Relaxed structures from a DFT study of the C vacancy at the perfect 60° dislocation in C (Fd-3m)

They can include metastable forms and reference structures, such as a clean host or a free molecule. Learned potentials proposed many of the starting structures, and made any amorphous part.

The defect in the dipole's cell (C575), relaxed in r2SCAN:
575
Lattice="12.0139 -12.4428 -0.6618 14.2418 12.4428 0.4701 0 0 10.0687" pbc="T T T"
C 15.671 -0.231 -0.066
C 17.024 0.332 -0.081
C 12.978 -10.641 0.024
C 14.507 -10.134 0.042
C 10.18 -2.404 0.029
C 14.498 -2.342 0.019
C 11.557 -1.852 -0.01
C 15.925 -1.788 0.021
C 10.146 -10.103 0.058
C 10.249 -8.561 0.097
C 14.614 -8.583 0.075
C 16.133 -8.088 0.107
C 11.709 -8.05 0.081
C 11.744 -6.507 0.09
C 16.152 -6.504 0.113
C 8.885 -6.01 0.147
C 13.196 -5.985 0.081
C 8.873 -4.509 0.131
C 13.164 -4.431 0.064
C 17.617 -4.362 0.135
C 10.27 -3.951 0.08
C 14.605 -3.9 0.063
C 7.424 -2.122 0.141
C 7.451 -6.493 0.22
C 17.644 -5.974 0.153
C 19.12 -3.783 0.182
C 19.057 -2.157 0.161
C 7.207 -0.683 0.197
C 6.019 -4.045 0.326
C 20.822 -1.668 0.312
C 4.586 -4.472 0.393
C 6.043 -2.589 0.359
C 25.501 -0.261 0.43
C 21.178 -0.126 0.371
C 22.69 0.306 0.435
C 3.332 -1.865 0.521
C 22.929 1.858 0.543
C 3.572 -0.314 0.631
C 0.761 0.256 0.635
C 5.084 0.118 0.695
C 20.216 2.581 0.706
C 20.239 4.037 0.738
C 21.673 4.465 0.67
C 5.44 1.659 0.754
C 18.81 6.485 0.84
C 19.052 0.674 0.868
C 7.201 2.147 0.904
C 18.835 2.114 0.924
C 7.139 3.772 0.883
C 8.642 4.351 0.93
C 17.385 4.502 0.932
C 8.614 5.963 0.913
C 17.381 6.004 0.908
C 10.334 1.777 1.044
C 11.761 2.33 1.046
C 16.078 2.394 1.035
C 11.653 3.888 1.002
C 15.989 3.939 0.979
C 13.094 4.421 1.002
C 13.066 5.971 0.986
C 10.107 6.493 0.953
C 14.516 6.497 0.968
C 14.555 8.04 0.983
C 10.13 8.076 0.961
C 11.653 8.568 0.996
C 16.011 8.555 0.966
C 11.757 10.123 1.026
C 16.115 10.097 1.005
C 13.284 10.633 1.041
C 9.235 -0.343 1.146
C 10.588 0.22 1.131
C 14.702 1.842 1.075
C 13.518 -0.265 1.181
C 17.864 -0.114 1.209
C 14.91 0.282 1.165
C 10.812 -10.628 1.294
C 12.301 -10.116 1.294
C 12.411 -8.569 1.328
C 13.899 -8.057 1.334
C 13.929 -6.501 1.342
C 10.999 -4.454 1.339
C 15.372 -4.408 1.34
C 12.417 -3.919 1.314
C 12.314 -2.364 1.268
C 16.741 -2.282 1.321
C 9.449 -1.922 1.284
C 13.72 -1.825 1.253
C 18.222 -1.666 1.344
C 9.559 -8.036 1.377
C 9.592 -6.516 1.39
C 18.394 -6.505 1.438
C 11.025 -5.993 1.356
C 15.406 -5.981 1.357
C 8.167 -4.052 1.417
C 16.841 -3.855 1.362
C 8.131 -2.585 1.359
C 6.729 -6.004 1.521
C 6.737 -4.529 1.533
C 19.878 -4.321 1.474
C 21.411 -3.826 1.545
C 21.49 -2.252 1.578
C 23.09 -1.779 1.629
C 20.5 0.523 1.586
C 3.891 -3.941 1.689
C 3.963 -2.423 1.739
C 5.366 -2.012 1.701
C 23.328 -0.235 1.681
C 24.845 0.266 1.703
C 22.277 2.411 1.838
C 7.133 -0.624 1.897
C 5.665 -0.497 1.935
C 1.422 -0.271 1.885
C 2.945 0.228 1.911
C 20.85 1.997 1.871
C 22.359 3.931 1.889
C 3.176 1.769 1.961
C 4.772 2.239 2.01
C 4.851 3.813 2.04
C 6.382 4.308 2.109
C 19.522 4.512 2.054
C 15.277 5.96 2.11
C 19.523 5.991 2.064
C 7.865 6.493 2.145
C 8.037 1.678 2.227
C 18.161 2.494 2.239
C 9.418 3.846 2.219
C 18.107 4.008 2.179
C 10.885 4.395 2.242
C 15.246 4.463 2.247
C 10.848 5.967 2.224
C 16.65 6.518 2.189
C 16.695 8.033 2.2
C 8.342 0.147 2.302
C 12.538 1.814 2.331
C 16.828 1.901 2.307
C 9.518 2.278 2.26
C 13.942 2.356 2.315
C 13.837 3.912 2.268
C 12.351 6.481 2.252
C 12.375 8.038 2.258
C 13.864 8.541 2.261
C 13.966 10.115 2.288
C 15.456 10.625 2.289
C 11.35 -0.292 2.425
C 12.739 0.253 2.409
C 17.111 0.355 2.446
C 12.977 -10.64 2.541
C 14.501 -2.338 2.537
C 11.557 -1.853 2.512
C 15.935 -1.784 2.54
C 15.717 -0.228 2.463
C 10.144 -10.103 2.571
C 14.505 -10.133 2.559
C 10.248 -8.561 2.613
C 14.613 -8.582 2.592
C 16.133 -8.087 2.624
C 11.708 -8.05 2.597
C 11.744 -6.506 2.607
C 16.152 -6.504 2.63
C 13.197 -5.985 2.598
C 13.165 -4.43 2.581
C 10.27 -3.953 2.603
C 14.607 -3.898 2.58
C 10.181 -2.406 2.551
C 7.386 -2.044 2.571
C 7.448 -6.499 2.74
C 8.885 -6.016 2.673
C 17.644 -5.973 2.67
C 8.874 -4.517 2.658
C 17.617 -4.362 2.651
C 19.118 -3.782 2.696
C 19.062 -2.151 2.677
C 6.02 -4.026 2.838
C 20.789 -1.67 2.823
C 4.584 -4.463 2.908
C 6.041 -2.552 2.861
C 25.504 -0.261 2.947
C 21.077 -0.127 2.867
C 22.665 0.313 2.936
C 3.346 -1.858 3.046
C 22.921 1.859 3.054
C 3.602 -0.316 3.165
C 5.185 0.12 3.232
C 0.759 0.256 3.153
C 20.217 2.544 3.238
C 21.67 4.456 3.19
C 5.475 1.661 3.277
C 20.235 4.018 3.26
C 7.197 2.14 3.423
C 7.142 3.772 3.404
C 8.642 4.35 3.449
C 17.377 4.514 3.44
C 8.614 5.962 3.43
C 17.357 6.011 3.423
C 18.799 6.492 3.358
C 18.871 2.036 3.528
C 16.073 2.404 3.549
C 11.641 3.872 3.521
C 15.98 3.958 3.496
C 13.089 4.414 3.521
C 12.957 5.904 3.512
C 10.108 6.491 3.471
C 10.13 8.075 3.476
C 14.591 8.164 3.507
C 11.655 8.567 3.509
C 16.017 8.567 3.485
C 11.76 10.122 3.541
C 16.131 10.114 3.529
C 10.541 0.217 3.637
C 10.321 1.77 3.56
C 14.7 1.845 3.588
C 11.753 2.32 3.564
C 13.286 10.633 3.559
C 9.146 -0.365 3.655
C 13.52 -0.263 3.69
C 14.909 0.282 3.675
C 10.808 -10.628 3.81
C 12.299 -10.116 3.811
C 12.41 -8.569 3.845
C 12.419 -3.919 3.832
C 12.316 -2.364 3.785
C 16.739 -2.29 3.839
C 9.429 -1.908 3.793
C 13.721 -1.825 3.769
C 17.916 -0.157 3.797
C 13.898 -8.057 3.851
C 9.563 -8.036 3.895
C 9.595 -6.52 3.908
C 13.929 -6.501 3.859
C 11.026 -5.994 3.874
C 15.406 -5.982 3.874
C 11.002 -4.455 3.856
C 15.371 -4.41 3.858
C 8.148 -4.014 3.92
C 16.839 -3.859 3.88
C 8.095 -2.501 3.86
C 18.221 -1.689 3.872
C 18.394 -6.504 3.955
C 6.729 -5.998 4.033
C 6.733 -4.52 4.044
C 19.878 -4.319 3.991
C 21.411 -3.824 4.059
C 21.491 -2.248 4.09
C 23.088 -1.778 4.138
C 3.898 -3.938 4.209
C 5.41 -2.005 4.228
C 23.318 -0.234 4.189
C 24.842 0.268 4.214
C 20.596 0.489 4.164
C 19.127 0.615 4.201
C 3.983 -2.417 4.262
C 1.418 -0.27 4.399
C 2.935 0.228 4.42
C 20.894 2.005 4.396
C 22.298 2.417 4.359
C 22.366 3.934 4.408
C 5.761 -0.531 4.514
C 3.174 1.77 4.473
C 4.773 2.242 4.523
C 4.851 3.815 4.556
C 6.382 4.311 4.626
C 19.517 4.522 4.565
C 19.522 5.997 4.575
C 18.125 2.578 4.739
C 9.416 3.843 4.739
C 18.087 4.045 4.68
C 10.844 5.966 4.747
C 7.865 6.495 4.663
C 16.637 6.516 4.696
C 16.697 8.033 4.722
C 8.037 1.655 4.756
C 12.538 1.813 4.847
C 16.808 1.915 4.814
C 9.516 2.27 4.779
C 13.943 2.354 4.832
C 13.836 3.908 4.788
C 10.884 4.393 4.761
C 15.244 4.461 4.756
C 15.253 5.963 4.841
C 12.342 6.481 4.755
C 12.373 8.039 4.759
C 13.863 8.547 4.765
C 13.964 10.117 4.809
C 15.453 10.626 4.806
C 11.349 -0.293 4.934
C 8.395 0.104 4.891
C 12.741 0.254 4.918
C 11.556 -1.852 5.025
C 15.67 -0.23 4.968
C 17.023 0.334 4.953
C 12.978 -10.641 5.059
C 10.146 -10.103 5.093
C 14.507 -10.134 5.077
C 10.249 -8.561 5.132
C 14.614 -8.583 5.109
C 16.133 -8.088 5.142
C 11.709 -8.05 5.115
C 11.744 -6.507 5.124
C 16.152 -6.504 5.147
C 13.196 -5.985 5.115
C 13.164 -4.431 5.098
C 10.269 -3.951 5.115
C 14.605 -3.9 5.097
C 10.179 -2.405 5.063
C 14.498 -2.341 5.054
C 15.924 -1.788 5.055
C 8.884 -6.01 5.181
C 17.644 -5.973 5.187
C 8.872 -4.509 5.165
C 17.617 -4.362 5.169
C 19.12 -3.783 5.216
C 19.057 -2.157 5.194
C 7.424 -2.123 5.176
C 7.207 -0.683 5.232
C 7.45 -6.493 5.254
C 20.822 -1.668 5.345
C 4.584 -4.472 5.428
C 6.018 -4.045 5.36
C 6.043 -2.589 5.394
C 21.177 -0.126 5.404
C 25.501 -0.26 5.465
C 22.689 0.306 5.468
C 3.332 -1.865 5.557
C 22.929 1.859 5.577
C 3.572 -0.314 5.666
C 5.083 0.117 5.73
C 0.761 0.256 5.671
C 20.216 2.581 5.739
C 21.673 4.465 5.704
C 5.44 1.659 5.789
C 20.239 4.037 5.771
C 19.052 0.674 5.901
C 7.201 2.146 5.939
C 7.139 3.772 5.918
C 8.613 5.963 5.948
C 18.803 6.486 5.875
C 18.834 2.114 5.957
C 11.652 3.888 6.039
C 15.987 3.938 6.024
C 8.641 4.351 5.966
C 13.093 4.42 6.037
C 17.381 4.502 5.966
C 13.061 5.972 6.022
C 17.369 6.004 5.952
C 10.105 6.493 5.989
C 14.512 6.498 6.012
C 14.554 8.042 6.02
C 10.129 8.077 5.991
C 11.653 8.57 6.021
C 16.01 8.555 6.002
C 16.115 10.097 6.042
C 10.334 1.777 6.08
C 14.701 1.841 6.11
C 11.761 2.33 6.081
C 16.078 2.394 6.071
C 11.756 10.124 6.056
C 13.284 10.635 6.077
C 9.235 -0.343 6.18
C 13.518 -0.265 6.216
C 17.864 -0.114 6.242
C 10.588 0.22 6.166
C 14.91 0.281 6.2
C 10.811 -10.628 6.328
C 12.3 -10.116 6.329
C 12.417 -3.919 6.349
C 12.314 -2.364 6.303
C 9.448 -1.922 6.319
C 13.72 -1.825 6.287
C 12.411 -8.569 6.362
C 13.899 -8.057 6.368
C 9.559 -8.036 6.411
C 9.592 -6.516 6.424
C 13.929 -6.501 6.376
C 11.025 -5.993 6.39
C 15.406 -5.981 6.391
C 10.999 -4.454 6.373
C 15.372 -4.408 6.374
C 16.841 -3.855 6.397
C 8.131 -2.585 6.394
C 16.741 -2.282 6.355
C 18.222 -1.666 6.378
C 18.394 -6.505 6.472
C 19.878 -4.321 6.508
C 8.167 -4.052 6.451
C 6.73 -6.005 6.554
C 6.737 -4.529 6.567
C 21.411 -3.825 6.578
C 21.49 -2.251 6.611
C 20.5 0.523 6.62
C 3.892 -3.942 6.725
C 5.365 -2.013 6.737
C 23.088 -1.779 6.661
C 23.328 -0.235 6.714
C 24.844 0.267 6.737
C 3.961 -2.425 6.774
C 7.132 -0.624 6.932
C 1.42 -0.274 6.921
C 2.943 0.226 6.945
C 20.85 1.997 6.905
C 22.277 2.41 6.872
C 22.359 3.931 6.923
C 5.664 -0.498 6.97
C 3.175 1.768 6.996
C 4.771 2.238 7.044
C 4.851 3.813 7.075
C 6.382 4.308 7.144
C 19.523 4.511 7.087
C 19.525 5.99 7.097
C 18.109 4.005 7.212
C 7.865 6.494 7.18
C 16.66 6.513 7.225
C 16.696 8.03 7.238
C 8.342 0.148 7.337
C 8.038 1.679 7.262
C 16.83 1.897 7.341
C 9.519 2.28 7.295
C 13.943 2.353 7.35
C 18.163 2.491 7.272
C 9.42 3.848 7.255
C 13.839 3.908 7.303
C 10.887 4.399 7.277
C 15.255 4.445 7.278
C 10.852 5.972 7.261
C 15.23 5.986 7.271
C 12.329 6.49 7.275
C 12.363 8.047 7.283
C 13.851 8.561 7.288
C 13.962 10.11 7.323
C 15.453 10.622 7.325
C 12.739 0.253 7.444
C 12.538 1.814 7.366
C 11.557 -1.853 7.546
C 11.35 -0.291 7.459
C 15.717 -0.23 7.497
C 17.112 0.353 7.479
C 12.977 -10.641 7.575
C 10.144 -10.103 7.605
C 14.505 -10.133 7.594
C 10.248 -8.561 7.647
C 14.613 -8.582 7.626
C 11.708 -8.05 7.631
C 11.744 -6.506 7.641
C 13.197 -5.985 7.632
C 13.165 -4.43 7.615
C 10.27 -3.953 7.637
C 14.607 -3.898 7.614
C 10.182 -2.406 7.585
C 14.501 -2.338 7.571
C 7.387 -2.044 7.605
C 15.935 -1.785 7.574
C 16.133 -8.087 7.659
C 16.151 -6.504 7.664
C 8.885 -6.016 7.707
C 17.644 -5.973 7.704
C 8.874 -4.518 7.693
C 17.617 -4.361 7.685
C 19.118 -3.782 7.73
C 19.062 -2.151 7.711
C 7.449 -6.499 7.774
C 4.588 -4.463 7.942
C 6.022 -4.026 7.872
C 6.041 -2.552 7.895
C 20.789 -1.67 7.858
C 21.077 -0.127 7.902
C 25.503 -0.262 7.982
C 22.664 0.312 7.97
C 3.339 -1.867 8.08
C 22.921 1.859 8.088
C 3.597 -0.321 8.199
C 0.758 0.255 8.187
C 21.671 4.455 8.224
C 5.184 0.118 8.267
C 5.473 1.66 8.311
C 20.218 2.543 8.272
C 20.237 4.017 8.294
C 7.142 3.772 8.438
C 18.809 6.491 8.391
C 7.197 2.141 8.457
C 15.988 3.942 8.53
C 8.642 4.351 8.483
C 17.384 4.509 8.473
C 8.615 5.963 8.465
C 13.061 5.974 8.538
C 17.374 6.008 8.458
C 10.108 6.493 8.505
C 14.513 6.498 8.525
C 14.551 8.043 8.537
C 10.128 8.077 8.51
C 11.648 8.572 8.543
C 16.011 8.554 8.52
C 10.324 1.774 8.594
C 14.701 1.842 8.622
C 18.873 2.034 8.561
C 11.757 2.327 8.598
C 16.077 2.395 8.582
C 11.651 3.887 8.555
C 13.093 4.42 8.554
C 11.757 10.124 8.575
C 16.116 10.096 8.563
C 13.284 10.633 8.594
C 9.147 -0.363 8.689
C 13.52 -0.264 8.724
C 10.542 0.219 8.671
C 14.909 0.28 8.709
C 10.808 -10.629 8.844
C 12.299 -10.116 8.845
C 12.316 -2.364 8.819
C 9.429 -1.907 8.827
C 13.721 -1.826 8.803
C 17.917 -0.158 8.831
C 12.41 -8.569 8.879
C 13.898 -8.057 8.885
C 9.563 -8.036 8.93
C 9.595 -6.52 8.942
C 13.929 -6.501 8.894
C 11.026 -5.994 8.908
C 15.405 -5.982 8.909
C 11.002 -4.455 8.891
C 15.371 -4.41 8.892
C 12.418 -3.919 8.866
C 16.839 -3.859 8.914
C 8.096 -2.501 8.894
C 16.739 -2.291 8.874
C 18.221 -1.69 8.907
C 18.394 -6.504 8.989
C 19.878 -4.318 9.026
C 8.149 -4.014 8.954
C 6.733 -5.998 9.067
C 6.735 -4.52 9.079
C 21.411 -3.823 9.095
C 21.491 -2.248 9.125
C 3.901 -3.938 9.243
C 23.087 -1.778 9.174
C 23.318 -0.235 9.224
C 24.841 0.267 9.249
C 20.596 0.489 9.199
C 19.128 0.614 9.236
C 3.983 -2.418 9.295
C 5.41 -2.005 9.262
C 1.417 -0.273 9.432
C 20.894 2.004 9.431
C 22.299 2.416 9.394
C 22.367 3.934 9.442
C 5.761 -0.532 9.548
C 2.934 0.226 9.454
C 3.174 1.769 9.507
C 4.772 2.242 9.557
C 4.851 3.815 9.59
C 19.521 4.521 9.599
C 19.529 5.996 9.609
C 18.091 4.043 9.714
C 6.382 4.311 9.66
C 7.865 6.495 9.697
C 16.666 6.509 9.739
C 8.037 1.656 9.79
C 16.811 1.911 9.848
C 9.518 2.272 9.813
C 18.128 2.575 9.773
C 9.418 3.845 9.772
C 13.841 3.908 9.819
C 10.887 4.397 9.794
C 15.258 4.444 9.791
C 10.853 5.971 9.778
C 15.234 5.985 9.762
C 12.33 6.489 9.795
C 12.363 8.046 9.802
C 16.701 8.03 9.754
C 13.85 8.561 9.807
C 13.961 10.109 9.84
C 15.449 10.622 9.84
C 8.395 0.105 9.925
C 12.539 1.814 9.881
C 13.945 2.353 9.866
C 11.349 -0.292 9.968
C 12.741 0.254 9.952
